Relaxed structures from a DFT study of the reaction AsH2C(CH3)3(g) → AsHC(CH3)3* + H* (dissociative adsorption; AsHC(CH3)3 goes to the Si atom and H to the Ge atom) at the two atoms of one dimer (bare Si and bare Ge) on otherwise H-covered Si(001)-2×1

They can include metastable forms and reference structures, such as a clean host or a free molecule. Learned potentials proposed many of the starting structures, and made any amorphous part.

A slab (GeH46Si111), relaxed in r2SCAN+rVV10 with the first 64 atoms held:
158
Lattice="15.3748 0 0 0 15.3748 0 0 0 22.5" pbc="T T F"
H 1.922 0.789 6
H 5.766 0.789 6
H 9.609 0.789 6
H 13.453 0.789 6
H 1.922 3.055 6
H 5.766 3.055 6
H 9.609 3.055 6
H 13.453 3.055 6
H 1.922 4.633 6
H 5.766 4.633 6
H 9.609 4.633 6
H 13.453 4.633 6
H 1.922 6.899 6
H 5.766 6.899 6
H 9.609 6.899 6
H 13.453 6.899 6
H 1.922 8.476 6
H 5.766 8.476 6
H 9.609 8.476 6
H 13.453 8.476 6
H 1.922 10.742 6
H 5.766 10.742 6
H 9.609 10.742 6
H 13.453 10.742 6
H 1.922 12.32 6
H 5.766 12.32 6
H 9.609 12.32 6
H 13.453 12.32 6
H 1.922 14.586 6
H 5.766 14.586 6
H 9.609 14.586 6
H 13.453 14.586 6
Si 1.922 1.922 6.968
Si 5.766 1.922 6.968
Si 9.609 1.922 6.968
Si 13.453 1.922 6.968
Si 1.922 5.766 6.968
Si 5.766 5.766 6.968
Si 9.609 5.766 6.968
Si 13.453 5.766 6.968
Si 1.922 9.609 6.968
Si 5.766 9.609 6.968
Si 9.609 9.609 6.968
Si 13.453 9.609 6.968
Si 1.922 13.453 6.968
Si 5.766 13.453 6.968
Si 9.609 13.453 6.968
Si 13.453 13.453 6.968
Si 0 1.922 8.327
Si 3.844 1.922 8.327
Si 7.687 1.922 8.327
Si 11.531 1.922 8.327
Si 0 5.766 8.327
Si 3.844 5.766 8.327
Si 7.687 5.766 8.327
Si 11.531 5.766 8.327
Si 0 9.609 8.327
Si 3.844 9.609 8.327
Si 7.687 9.609 8.327
Si 11.531 9.609 8.327
Si 0 13.453 8.327
Si 3.844 13.453 8.327
Si 7.687 13.453 8.327
Si 11.531 13.453 8.327
Si 3.879 0 9.686
Si 7.656 0 9.684
Si 11.566 0 9.683
Si 15.344 0 9.682
Si 3.873 3.843 9.683
Si 7.65 3.843 9.68
Si 11.564 3.845 9.685
Si 15.337 3.845 9.686
Si 3.875 7.687 9.683
Si 7.662 7.687 9.687
Si 11.57 7.687 9.686
Si 15.34 7.687 9.685
Si 3.873 11.531 9.683
Si 7.65 11.532 9.68
Si 11.564 11.53 9.685
Si 15.337 11.53 9.686
Si 1.923 0 10.958
Si 9.611 0 10.957
Si 1.919 3.844 10.958
Si 9.602 3.84 10.951
Si 1.921 7.687 10.958
Si 9.617 7.687 10.964
Si 1.919 11.531 10.958
Si 9.603 11.535 10.951
Si 5.769 0 11.129
Si 13.457 0 11.122
Si 5.763 3.839 11.122
Si 13.45 3.85 11.133
Si 5.769 7.687 11.12
Si 13.456 7.687 11.134
Si 5.763 11.535 11.122
Si 13.45 11.525 11.133
Si 1.923 1.922 12.274
Si 9.614 1.922 12.271
Si 1.92 5.765 12.274
Si 9.648 5.761 12.278
Si 1.92 9.609 12.274
Si 9.648 9.613 12.278
Si 1.923 13.453 12.274
Si 9.614 13.453 12.271
Si 5.769 1.923 12.532
Si 13.456 1.921 12.523
Si 5.757 5.766 12.517
Si 13.44 5.769 12.543
Si 5.757 9.609 12.517
Si 13.441 9.606 12.543
Si 5.769 13.452 12.531
Si 13.456 13.454 12.523
Si 0.111 1.922 13.767
Si 3.735 1.922 13.768
Si 7.804 1.923 13.768
Si 11.428 1.922 13.762
Si 7.785 5.73 13.762
Si 0.107 5.768 13.767
Si 3.733 5.765 13.768
Si 11.422 5.816 13.81
Si 0.107 9.607 13.767
Si 3.733 9.611 13.768
Si 7.785 9.644 13.762
Si 11.422 9.558 13.809
Si 0.111 13.453 13.767
Si 3.735 13.453 13.767
Si 7.804 13.451 13.769
Si 11.428 13.453 13.762
Si 8.76 7.687 14.562
Si 0.719 0 14.986
Si 3.127 0 14.987
Si 8.414 0 14.988
Si 10.823 0 14.982
Si 0.717 3.845 14.986
Si 3.125 3.843 14.987
Si 8.447 3.834 14.994
Si 10.853 3.853 14.978
Si 0.722 7.687 14.988
Si 3.13 7.687 14.987
Si 0.717 11.53 14.986
Si 3.126 11.533 14.987
Si 8.447 11.54 14.994
Si 10.853 11.522 14.978
Ge 11.025 7.688 15.356
H 0.184 0 16.38
H 3.663 0.001 16.38
H 7.879 0 16.381
H 11.358 0.001 16.376
H 0.184 3.843 16.381
H 3.663 3.845 16.381
H 11.367 3.827 16.38
H 7.894 3.856 16.379
H 0.191 7.687 16.383
H 3.67 7.688 16.379
H 0.184 11.532 16.38
H 3.663 11.532 16.38
H 7.894 11.518 16.38
H 11.367 11.548 16.38

A slab (GeH46Si111), relaxed in r2SCAN+rVV10 with the first 64 atoms held:
158
Lattice="15.3748 0 0 0 15.3748 0 0 0 22.5" pbc="T T F"
H 1.922 0.789 6
H 5.766 0.789 6
H 9.609 0.789 6
H 13.453 0.789 6
H 1.922 3.055 6
H 5.766 3.055 6
H 9.609 3.055 6
H 13.453 3.055 6
H 1.922 4.633 6
H 5.766 4.633 6
H 9.609 4.633 6
H 13.453 4.633 6
H 1.922 6.899 6
H 5.766 6.899 6
H 9.609 6.899 6
H 13.453 6.899 6
H 1.922 8.476 6
H 5.766 8.476 6
H 9.609 8.476 6
H 13.453 8.476 6
H 1.922 10.742 6
H 5.766 10.742 6
H 9.609 10.742 6
H 13.453 10.742 6
H 1.922 12.32 6
H 5.766 12.32 6
H 9.609 12.32 6
H 13.453 12.32 6
H 1.922 14.586 6
H 5.766 14.586 6
H 9.609 14.586 6
H 13.453 14.586 6
Si 1.922 1.922 6.968
Si 5.766 1.922 6.968
Si 9.609 1.922 6.968
Si 13.453 1.922 6.968
Si 1.922 5.766 6.968
Si 5.766 5.766 6.968
Si 9.609 5.766 6.968
Si 13.453 5.766 6.968
Si 1.922 9.609 6.968
Si 5.766 9.609 6.968
Si 9.609 9.609 6.968
Si 13.453 9.609 6.968
Si 1.922 13.453 6.968
Si 5.766 13.453 6.968
Si 9.609 13.453 6.968
Si 13.453 13.453 6.968
Si 0 1.922 8.327
Si 3.844 1.922 8.327
Si 7.687 1.922 8.327
Si 11.531 1.922 8.327
Si 0 5.766 8.327
Si 3.844 5.766 8.327
Si 7.687 5.766 8.327
Si 11.531 5.766 8.327
Si 0 9.609 8.327
Si 3.844 9.609 8.327
Si 7.687 9.609 8.327
Si 11.531 9.609 8.327
Si 0 13.453 8.327
Si 3.844 13.453 8.327
Si 7.687 13.453 8.327
Si 11.531 13.453 8.327
Si 3.874 0 9.682
Si 7.652 0 9.683
Si 11.562 0 9.684
Si 15.34 0 9.685
Si 3.881 3.845 9.686
Si 7.653 3.843 9.682
Si 11.569 3.842 9.68
Si 15.346 3.843 9.683
Si 3.879 7.687 9.685
Si 7.653 7.687 9.689
Si 11.556 7.687 9.688
Si 15.342 7.687 9.686
Si 3.881 11.53 9.686
Si 7.653 11.532 9.682
Si 11.569 11.533 9.68
Si 15.346 11.532 9.683
Si 9.613 3.834 10.945
Si 9.613 11.541 10.945
Si 1.921 0 10.958
Si 9.606 0 10.956
Si 1.925 3.844 10.958
Si 1.923 7.687 10.959
Si 9.605 7.687 10.972
Si 1.925 11.531 10.958
Si 5.762 0 11.123
Si 13.45 0 11.127
Si 5.768 3.849 11.133
Si 13.456 3.838 11.122
Si 5.764 7.687 11.134
Si 13.447 7.687 11.125
Si 5.768 11.526 11.133
Si 13.456 11.536 11.122
Si 1.921 1.922 12.274
Si 9.604 1.921 12.27
Si 1.924 5.766 12.275
Si 9.577 5.75 12.274
Si 1.924 9.609 12.275
Si 9.576 9.624 12.274
Si 1.921 13.453 12.274
Si 9.604 13.454 12.27
Si 5.762 1.921 12.523
Si 13.451 1.922 12.531
Si 5.776 5.769 12.543
Si 13.463 5.763 12.521
Si 5.776 9.606 12.543
Si 13.463 9.612 12.522
Si 5.762 13.454 12.524
Si 13.451 13.453 12.531
Si 0.109 1.922 13.768
Si 3.733 1.922 13.767
Si 7.791 1.924 13.762
Si 11.414 1.916 13.766
Si 11.432 5.693 13.755
Si 0.113 5.764 13.77
Si 3.736 5.768 13.769
Si 7.799 5.815 13.807
Si 0.113 9.611 13.77
Si 3.736 9.608 13.769
Si 7.799 9.559 13.807
Si 11.432 9.682 13.755
Si 0.109 13.453 13.768
Si 3.733 13.453 13.767
Si 7.791 13.451 13.763
Si 11.414 13.46 13.766
Ge 10.466 7.688 14.619
Si 0.718 0 14.988
Si 3.126 0 14.986
Si 8.395 0 14.982
Si 10.803 0 14.987
Si 0.719 3.842 14.989
Si 3.127 3.845 14.987
Si 10.775 3.814 15
Si 8.369 3.852 14.986
Si 0.715 7.687 14.989
Si 3.124 7.688 14.99
Si 0.719 11.533 14.989
Si 3.127 11.531 14.987
Si 8.369 11.523 14.986
Si 10.776 11.561 15.001
Si 8.183 7.688 15.234
H 0.182 0 16.381
H 3.661 0.001 16.38
H 7.859 0 16.375
H 11.34 0.001 16.379
H 0.182 3.843 16.382
H 3.661 3.842 16.382
H 7.851 3.823 16.386
H 11.331 3.837 16.385
H 0.176 7.688 16.381
H 3.655 7.688 16.385
H 0.182 11.532 16.382
H 3.661 11.534 16.382
H 11.331 11.539 16.385
H 7.851 11.551 16.386

A slab (GeH46Si111), relaxed in r2SCAN+rVV10 with the first 64 atoms held:
158
Lattice="15.3748 0 0 0 15.3748 0 0 0 27.5" pbc="T T F"
H 1.922 0.789 6
H 5.766 0.789 6
H 9.609 0.789 6
H 13.453 0.789 6
H 1.922 3.055 6
H 5.766 3.055 6
H 9.609 3.055 6
H 13.453 3.055 6
H 1.922 4.633 6
H 5.766 4.633 6
H 9.609 4.633 6
H 13.453 4.633 6
H 1.922 6.899 6
H 5.766 6.899 6
H 9.609 6.899 6
H 13.453 6.899 6
H 1.922 8.476 6
H 5.766 8.476 6
H 9.609 8.476 6
H 13.453 8.476 6
H 1.922 10.742 6
H 5.766 10.742 6
H 9.609 10.742 6
H 13.453 10.742 6
H 1.922 12.32 6
H 5.766 12.32 6
H 9.609 12.32 6
H 13.453 12.32 6
H 1.922 14.586 6
H 5.766 14.586 6
H 9.609 14.586 6
H 13.453 14.586 6
Si 1.922 1.922 6.968
Si 5.766 1.922 6.968
Si 9.609 1.922 6.968
Si 13.453 1.922 6.968
Si 1.922 5.766 6.968
Si 5.766 5.766 6.968
Si 9.609 5.766 6.968
Si 13.453 5.766 6.968
Si 1.922 9.609 6.968
Si 5.766 9.609 6.968
Si 9.609 9.609 6.968
Si 13.453 9.609 6.968
Si 1.922 13.453 6.968
Si 5.766 13.453 6.968
Si 9.609 13.453 6.968
Si 13.453 13.453 6.968
Si 0 1.922 8.327
Si 3.844 1.922 8.327
Si 7.687 1.922 8.327
Si 11.531 1.922 8.327
Si 0 5.766 8.327
Si 3.844 5.766 8.327
Si 7.687 5.766 8.327
Si 11.531 5.766 8.327
Si 0 9.609 8.327
Si 3.844 9.609 8.327
Si 7.687 9.609 8.327
Si 11.531 9.609 8.327
Si 0 13.453 8.327
Si 3.844 13.453 8.327
Si 7.687 13.453 8.327
Si 11.531 13.453 8.327
Si 3.879 0 9.686
Si 7.656 0 9.684
Si 11.566 0 9.684
Si 15.344 0 9.682
Si 3.873 3.843 9.683
Si 7.65 3.843 9.68
Si 11.564 3.845 9.685
Si 15.338 3.845 9.686
Si 3.875 7.687 9.683
Si 7.662 7.687 9.686
Si 11.572 7.687 9.685
Si 15.341 7.687 9.685
Si 3.873 11.531 9.683
Si 7.65 11.532 9.68
Si 11.564 11.53 9.685
Si 15.338 11.53 9.686
Si 1.923 0 10.958
Si 9.611 0 10.957
Si 1.919 3.844 10.958
Si 9.602 3.839 10.951
Si 1.922 7.687 10.958
Si 9.618 7.688 10.963
Si 1.919 11.531 10.958
Si 9.602 11.536 10.951
Si 5.769 0 11.128
Si 13.457 0 11.122
Si 5.763 3.839 11.122
Si 13.45 3.85 11.133
Si 5.769 7.687 11.12
Si 13.457 7.687 11.134
Si 5.763 11.535 11.122
Si 13.45 11.525 11.133
Si 1.923 1.922 12.274
Si 9.613 1.922 12.272
Si 1.92 5.765 12.274
Si 9.648 5.762 12.277
Si 1.921 9.609 12.274
Si 9.648 9.614 12.277
Si 1.923 13.453 12.274
Si 9.613 13.453 12.271
Si 5.768 1.923 12.531
Si 13.457 1.921 12.523
Si 5.757 5.766 12.518
Si 13.442 5.769 12.543
Si 5.757 9.609 12.518
Si 13.442 9.605 12.543
Si 5.768 13.452 12.531
Si 13.456 13.454 12.523
Si 0.111 1.922 13.767
Si 3.735 1.922 13.768
Si 7.804 1.923 13.769
Si 11.428 1.922 13.762
Si 7.785 5.73 13.762
Si 0.108 5.767 13.768
Si 3.733 5.764 13.769
Si 11.423 5.815 13.808
Si 0.108 9.607 13.768
Si 3.733 9.61 13.769
Si 7.785 9.645 13.762
Si 11.423 9.56 13.808
Si 0.111 13.452 13.767
Si 3.735 13.453 13.768
Si 7.804 13.451 13.768
Si 11.428 13.453 13.762
Si 8.762 7.687 14.56
Si 0.719 0 14.986
Si 3.127 0 14.987
Si 8.414 0 14.988
Si 10.823 0 14.981
Si 0.717 3.845 14.987
Si 3.126 3.842 14.988
Si 8.448 3.834 14.994
Si 10.853 3.853 14.978
Si 0.721 7.687 14.989
Si 3.129 7.687 14.988
Si 0.718 11.529 14.987
Si 3.126 11.532 14.988
Si 8.447 11.541 14.993
Si 10.853 11.522 14.978
Ge 11.028 7.688 15.353
H 0.184 0 16.38
H 3.663 0.001 16.381
H 7.879 -0.001 16.382
H 11.358 0 16.375
H 0.184 3.843 16.381
H 3.664 3.844 16.381
H 11.368 3.829 16.379
H 7.895 3.857 16.38
H 0.191 7.687 16.384
H 3.67 7.688 16.379
H 0.185 11.531 16.381
H 3.664 11.531 16.381
H 7.894 11.518 16.379
H 11.367 11.546 16.379

A slab (AsC4GeH57Si111), relaxed in r2SCAN+rVV10 with the first 64 atoms held:
174
Lattice="15.3748 0 0 0 15.3748 0 0 0 27.5" pbc="T T F"
H 1.922 0.789 6
H 5.766 0.789 6
H 9.609 0.789 6
H 13.453 0.789 6
H 1.922 3.055 6
H 5.766 3.055 6
H 9.609 3.055 6
H 13.453 3.055 6
H 1.922 4.633 6
H 5.766 4.633 6
H 9.609 4.633 6
H 13.453 4.633 6
H 1.922 6.899 6
H 5.766 6.899 6
H 9.609 6.899 6
H 13.453 6.899 6
H 1.922 8.476 6
H 5.766 8.476 6
H 9.609 8.476 6
H 13.453 8.476 6
H 1.922 10.742 6
H 5.766 10.742 6
H 9.609 10.742 6
H 13.453 10.742 6
H 1.922 12.32 6
H 5.766 12.32 6
H 9.609 12.32 6
H 13.453 12.32 6
H 1.922 14.586 6
H 5.766 14.586 6
H 9.609 14.586 6
H 13.453 14.586 6
Si 1.922 1.922 6.968
Si 5.766 1.922 6.968
Si 9.609 1.922 6.968
Si 13.453 1.922 6.968
Si 1.922 5.766 6.968
Si 5.766 5.766 6.968
Si 9.609 5.766 6.968
Si 13.453 5.766 6.968
Si 1.922 9.609 6.968
Si 5.766 9.609 6.968
Si 9.609 9.609 6.968
Si 13.453 9.609 6.968
Si 1.922 13.453 6.968
Si 5.766 13.453 6.968
Si 9.609 13.453 6.968
Si 13.453 13.453 6.968
Si 0 1.922 8.327
Si 3.844 1.922 8.327
Si 7.687 1.922 8.327
Si 11.531 1.922 8.327
Si 0 5.766 8.327
Si 3.844 5.766 8.327
Si 7.687 5.766 8.327
Si 11.531 5.766 8.327
Si 0 9.609 8.327
Si 3.844 9.609 8.327
Si 7.687 9.609 8.327
Si 11.531 9.609 8.327
Si 0 13.453 8.327
Si 3.844 13.453 8.327
Si 7.687 13.453 8.327
Si 11.531 13.453 8.327
Si 3.876 -0.001 9.683
Si 7.657 0 9.682
Si 11.569 -0.001 9.68
Si 15.344 0 9.682
Si 3.874 3.844 9.684
Si 7.657 3.844 9.685
Si 11.562 3.845 9.687
Si 15.335 3.845 9.687
Si 3.874 7.686 9.684
Si 7.66 7.687 9.685
Si 11.565 7.685 9.687
Si 15.336 7.687 9.686
Si 3.874 11.532 9.682
Si 7.659 11.531 9.683
Si 11.569 11.533 9.681
Si 15.337 11.53 9.686
Si 9.615 15.372 10.949
Si 1.923 0 10.958
Si 1.919 3.845 10.958
Si 9.608 3.853 10.965
Si 1.919 7.687 10.957
Si 9.611 7.683 10.965
Si 1.92 11.531 10.956
Si 9.616 11.531 10.953
Si 13.457 -0.001 11.123
Si 5.765 3.842 11.122
Si 13.447 3.853 11.134
Si 5.767 7.684 11.12
Si 13.451 7.687 11.136
Si 5.765 11.534 11.118
Si 13.45 11.523 11.133
Si 5.766 15.373 11.122
Si 1.922 1.923 12.274
Si 9.622 1.918 12.26
Si 1.913 5.766 12.277
Si 9.634 5.77 12.299
Si 1.916 9.609 12.273
Si 9.659 9.612 12.268
Si 1.922 13.452 12.274
Si 9.618 13.453 12.267
Si 5.766 1.92 12.521
Si 13.454 1.921 12.521
Si 5.76 5.765 12.525
Si 13.419 5.771 12.547
Si 5.763 9.608 12.513
Si 13.424 9.606 12.544
Si 5.768 13.452 12.524
Si 13.452 13.452 12.523
Si 7.805 1.908 13.742
Si 7.813 9.628 13.713
Si 0.108 1.922 13.766
Si 3.737 1.921 13.766
Si 11.427 1.921 13.763
Si 7.787 5.746 13.772
Si 0.093 5.766 13.764
Si 3.732 5.764 13.769
Si 11.407 5.848 13.828
Si 11.412 9.527 13.82
Si 0.097 9.61 13.761
Si 3.736 9.613 13.761
Si 11.425 13.448 13.767
Si 0.108 13.452 13.766
Si 3.737 13.454 13.765
Si 7.802 13.452 13.757
Si 8.581 7.696 14.828
Si 0.718 0 14.984
Si 3.126 0 14.985
Si 10.82 -0.001 14.98
Si 0.711 3.846 14.984
Si 3.12 3.841 14.986
Si 8.441 3.814 14.96
Si 10.847 3.86 14.963
Si 0.703 7.689 14.982
Si 3.11 7.692 14.973
Si 0.715 11.528 14.983
Si 3.124 11.532 14.982
Si 8.433 11.53 14.963
Si 10.842 11.507 14.965
Si 8.413 15.372 14.978
Ge 11.007 7.691 15.419
H 0.186 0 16.38
H 3.662 0.001 16.38
H 7.869 0.006 16.37
H 11.348 0.001 16.378
H 0.183 3.841 16.382
H 3.655 3.842 16.382
H 7.904 3.751 16.353
H 11.336 3.824 16.377
H 0.186 7.691 16.383
H 3.637 7.708 16.375
H 0.187 11.53 16.381
H 3.663 11.525 16.377
H 7.873 11.523 16.352
H 11.338 11.539 16.376
H 6.021 8.667 16.71
H 6.307 5.306 16.802
As 7.392 8.067 16.895
H 8.799 5.513 17.613
H 5.065 6.245 17.647
H 8.063 9.187 17.639
C 6.027 5.743 17.763
C 7.095 6.693 18.296
H 5.895 4.919 18.47
C 8.43 5.991 18.522
H 9.197 6.681 18.879
H 8.299 5.211 19.277
H 5.694 7.957 19.39
C 6.617 7.4 19.558
H 7.372 8.082 19.953
H 6.414 6.647 20.326

A slab (AsC4GeH57Si111), relaxed in r2SCAN+rVV10 with the first 64 atoms held:
174
Lattice="15.3748 0 0 0 15.3748 0 0 0 27.5" pbc="T T F"
H 1.922 0.789 6
H 5.766 0.789 6
H 9.609 0.789 6
H 13.453 0.789 6
H 1.922 3.055 6
H 5.766 3.055 6
H 9.609 3.055 6
H 13.453 3.055 6
H 1.922 4.633 6
H 5.766 4.633 6
H 9.609 4.633 6
H 13.453 4.633 6
H 1.922 6.899 6
H 5.766 6.899 6
H 9.609 6.899 6
H 13.453 6.899 6
H 1.922 8.476 6
H 5.766 8.476 6
H 9.609 8.476 6
H 13.453 8.476 6
H 1.922 10.742 6
H 5.766 10.742 6
H 9.609 10.742 6
H 13.453 10.742 6
H 1.922 12.32 6
H 5.766 12.32 6
H 9.609 12.32 6
H 13.453 12.32 6
H 1.922 14.586 6
H 5.766 14.586 6
H 9.609 14.586 6
H 13.453 14.586 6
Si 1.922 1.922 6.968
Si 5.766 1.922 6.968
Si 9.609 1.922 6.968
Si 13.453 1.922 6.968
Si 1.922 5.766 6.968
Si 5.766 5.766 6.968
Si 9.609 5.766 6.968
Si 13.453 5.766 6.968
Si 1.922 9.609 6.968
Si 5.766 9.609 6.968
Si 9.609 9.609 6.968
Si 13.453 9.609 6.968
Si 1.922 13.453 6.968
Si 5.766 13.453 6.968
Si 9.609 13.453 6.968
Si 13.453 13.453 6.968
Si 0 1.922 8.327
Si 3.844 1.922 8.327
Si 7.687 1.922 8.327
Si 11.531 1.922 8.327
Si 0 5.766 8.327
Si 3.844 5.766 8.327
Si 7.687 5.766 8.327
Si 11.531 5.766 8.327
Si 0 9.609 8.327
Si 3.844 9.609 8.327
Si 7.687 9.609 8.327
Si 11.531 9.609 8.327
Si 0 13.453 8.327
Si 3.844 13.453 8.327
Si 7.687 13.453 8.327
Si 11.531 13.453 8.327
Si 3.879 0 9.686
Si 7.656 0 9.685
Si 11.564 0 9.683
Si 15.344 0 9.683
Si 3.878 3.844 9.686
Si 7.654 3.843 9.684
Si 11.561 3.842 9.682
Si 15.339 3.842 9.681
Si 3.877 7.687 9.686
Si 7.66 7.687 9.686
Si 11.563 7.687 9.685
Si 15.338 7.687 9.683
Si 3.879 11.531 9.685
Si 7.654 11.531 9.684
Si 11.561 11.533 9.681
Si 15.34 11.532 9.681
Si 1.924 0 10.959
Si 9.61 0.001 10.96
Si 1.921 3.841 10.953
Si 9.606 3.846 10.959
Si 1.92 7.687 10.956
Si 9.609 7.687 10.967
Si 1.921 11.533 10.954
Si 9.607 11.53 10.957
Si 5.769 0 11.13
Si 13.455 0 11.122
Si 5.768 3.846 11.131
Si 13.45 3.843 11.118
Si 5.77 7.687 11.128
Si 13.453 7.687 11.125
Si 5.768 11.528 11.131
Si 13.45 11.532 11.118
Si 1.923 1.923 12.274
Si 9.614 1.924 12.274
Si 1.913 5.762 12.268
Si 9.637 5.764 12.283
Si 1.914 9.612 12.269
Si 9.639 9.612 12.281
Si 1.923 13.452 12.274
Si 9.614 13.452 12.273
Si 5.77 1.924 12.534
Si 13.452 1.922 12.52
Si 5.767 5.772 12.538
Si 13.427 5.757 12.517
Si 5.767 9.603 12.538
Si 13.428 9.617 12.517
Si 5.77 13.45 12.534
Si 13.452 13.453 12.519
Si 0.085 5.756 13.744
Si 0.086 9.618 13.744
Si 0.106 1.922 13.763
Si 3.735 1.923 13.77
Si 7.804 1.924 13.773
Si 11.428 1.925 13.766
Si 7.809 5.749 13.775
Si 3.724 5.764 13.767
Si 11.426 5.828 13.79
Si 11.426 9.546 13.789
Si 3.725 9.609 13.768
Si 7.811 9.626 13.771
Si 0.106 13.453 13.763
Si 3.735 13.452 13.77
Si 7.804 13.452 13.771
Si 11.428 13.451 13.765
Si 8.653 7.688 14.815
Si 0.714 0 14.983
Si 3.122 0 14.987
Si 8.418 0 14.989
Si 10.825 0 14.982
Si 0.706 3.848 14.98
Si 3.115 3.844 14.987
Si 8.446 3.838 14.992
Si 10.855 3.866 14.967
Si 0.662 7.687 14.951
Si 3.056 7.686 14.955
Si 0.706 11.527 14.98
Si 3.115 11.53 14.986
Si 8.447 11.537 14.989
Si 10.856 11.509 14.965
Ge 11.088 7.687 15.342
H 0.18 -0.001 16.378
H 3.656 0 16.383
H 7.883 -0.001 16.384
H 11.358 0 16.377
H 0.173 3.849 16.375
H 7.906 3.848 16.389
H 11.368 3.844 16.372
H 3.65 3.851 16.383
H 0.148 7.687 16.353
H 3.508 7.684 16.373
H 0.173 11.525 16.375
H 3.649 11.526 16.383
H 7.909 11.528 16.386
H 11.367 11.531 16.371
H 5.548 9.016 16.522
H 5.545 6.384 16.643
As 8.148 7.725 17.169
C 5.681 9.02 17.607
C 5.677 6.48 17.724
H 8.869 6.585 17.832
H 8.894 8.882 17.772
H 6.226 9.927 17.881
H 6.217 5.601 18.083
C 6.397 7.769 18.102
H 4.686 9.077 18.058
H 4.681 6.47 18.176
C 6.655 7.838 19.602
H 7.208 8.738 19.877
H 7.205 6.966 19.962
H 5.694 7.865 20.126

A slab (AsC4GeH57Si111), relaxed in r2SCAN+rVV10 with the first 64 atoms held:
174
Lattice="15.3748 0 0 0 15.3748 0 0 0 27.5" pbc="T T F"
H 1.922 0.789 6
H 5.766 0.789 6
H 9.609 0.789 6
H 13.453 0.789 6
H 1.922 3.055 6
H 5.766 3.055 6
H 9.609 3.055 6
H 13.453 3.055 6
H 1.922 4.633 6
H 5.766 4.633 6
H 9.609 4.633 6
H 13.453 4.633 6
H 1.922 6.899 6
H 5.766 6.899 6
H 9.609 6.899 6
H 13.453 6.899 6
H 1.922 8.476 6
H 5.766 8.476 6
H 9.609 8.476 6
H 13.453 8.476 6
H 1.922 10.742 6
H 5.766 10.742 6
H 9.609 10.742 6
H 13.453 10.742 6
H 1.922 12.32 6
H 5.766 12.32 6
H 9.609 12.32 6
H 13.453 12.32 6
H 1.922 14.586 6
H 5.766 14.586 6
H 9.609 14.586 6
H 13.453 14.586 6
Si 1.922 1.922 6.968
Si 5.766 1.922 6.968
Si 9.609 1.922 6.968
Si 13.453 1.922 6.968
Si 1.922 5.766 6.968
Si 5.766 5.766 6.968
Si 9.609 5.766 6.968
Si 13.453 5.766 6.968
Si 1.922 9.609 6.968
Si 5.766 9.609 6.968
Si 9.609 9.609 6.968
Si 13.453 9.609 6.968
Si 1.922 13.453 6.968
Si 5.766 13.453 6.968
Si 9.609 13.453 6.968
Si 13.453 13.453 6.968
Si 0 1.922 8.327
Si 3.844 1.922 8.327
Si 7.687 1.922 8.327
Si 11.531 1.922 8.327
Si 0 5.766 8.327
Si 3.844 5.766 8.327
Si 7.687 5.766 8.327
Si 11.531 5.766 8.327
Si 0 9.609 8.327
Si 3.844 9.609 8.327
Si 7.687 9.609 8.327
Si 11.531 9.609 8.327
Si 0 13.453 8.327
Si 3.844 13.453 8.327
Si 7.687 13.453 8.327
Si 11.531 13.453 8.327
Si 3.875 0 9.683
Si 7.654 0 9.683
Si 11.562 0 9.685
Si 15.34 0 9.686
Si 3.879 3.843 9.682
Si 7.655 3.841 9.681
Si 11.563 3.843 9.685
Si 15.341 3.843 9.685
Si 3.88 7.687 9.683
Si 7.657 7.688 9.687
Si 11.56 7.687 9.685
Si 15.341 7.687 9.687
Si 3.879 11.532 9.682
Si 7.656 11.533 9.681
Si 11.563 11.531 9.685
Si 15.341 11.531 9.684
Si 1.921 0 10.959
Si 9.607 0 10.96
Si 1.923 3.842 10.955
Si 9.609 3.842 10.957
Si 1.924 7.687 10.956
Si 9.612 7.688 10.967
Si 1.923 11.533 10.954
Si 9.609 11.532 10.957
Si 5.764 0 11.123
Si 13.45 0.001 11.13
Si 5.768 3.843 11.121
Si 13.452 3.844 11.129
Si 5.766 7.687 11.125
Si 13.448 7.687 11.128
Si 5.769 11.531 11.121
Si 13.452 11.531 11.129
Si 1.921 1.922 12.274
Si 9.603 1.922 12.275
Si 1.929 5.763 12.27
Si 9.579 5.759 12.277
Si 1.93 9.612 12.27
Si 9.581 9.615 12.28
Si 1.921 13.452 12.274
Si 9.603 13.452 12.273
Si 5.766 1.922 12.521
Si 13.449 1.924 12.534
Si 5.789 5.76 12.52
Si 13.456 5.769 12.534
Si 5.79 9.615 12.52
Si 13.456 9.606 12.534
Si 5.766 13.453 12.52
Si 13.449 13.452 12.532
Si 3.756 5.758 13.748
Si 3.756 9.617 13.747
Si 0.109 1.922 13.77
Si 3.737 1.922 13.764
Si 7.791 1.929 13.769
Si 11.414 1.918 13.773
Si 11.412 5.718 13.757
Si 0.118 5.765 13.769
Si 7.792 5.845 13.793
Si 7.793 9.529 13.795
Si 0.119 9.611 13.769
Si 11.415 9.659 13.761
Si 7.791 13.446 13.767
Si 0.109 13.452 13.769
Si 3.737 13.453 13.763
Si 11.414 13.459 13.769
Ge 10.54 7.688 14.826
Si 0.721 -0.001 14.987
Si 3.129 0 14.983
Si 8.392 -0.001 14.983
Si 10.8 0 14.989
Si 0.728 3.843 14.987
Si 3.137 3.848 14.981
Si 10.775 3.828 14.992
Si 8.364 3.874 14.97
Si 0.778 7.688 14.961
Si 3.174 7.688 14.957
Si 0.729 11.532 14.987
Si 3.138 11.527 14.981
Si 8.364 11.501 14.969
Si 10.773 11.552 14.99
Si 8.112 7.687 15.274
H 0.195 3.848 16.384
H 3.67 3.849 16.376
H 7.855 3.848 16.375
H 11.32 3.852 16.387
H 0.314 7.687 16.376
H 3.692 7.691 16.358
H 0.193 11.528 16.383
H 3.67 11.527 16.376
H 7.854 11.53 16.375
H 11.318 11.541 16.384
H 0.187 15.373 16.383
H 3.663 15.373 16.379
H 7.861 15.37 16.379
H 11.336 15.372 16.384
H 13.65 6.357 16.648
H 13.651 8.98 16.707
As 11.052 7.657 17.268
C 13.521 6.374 17.733
C 13.524 8.912 17.79
H 10.313 6.502 17.884
H 10.316 8.792 17.925
H 12.98 5.472 18.028
H 12.988 9.802 18.13
H 14.518 6.33 18.181
C 12.803 7.634 18.204
H 14.523 8.93 18.238
C 12.556 7.599 19.706
H 12.012 6.702 20.007
H 12.002 8.475 20.049
H 13.521 7.593 20.224
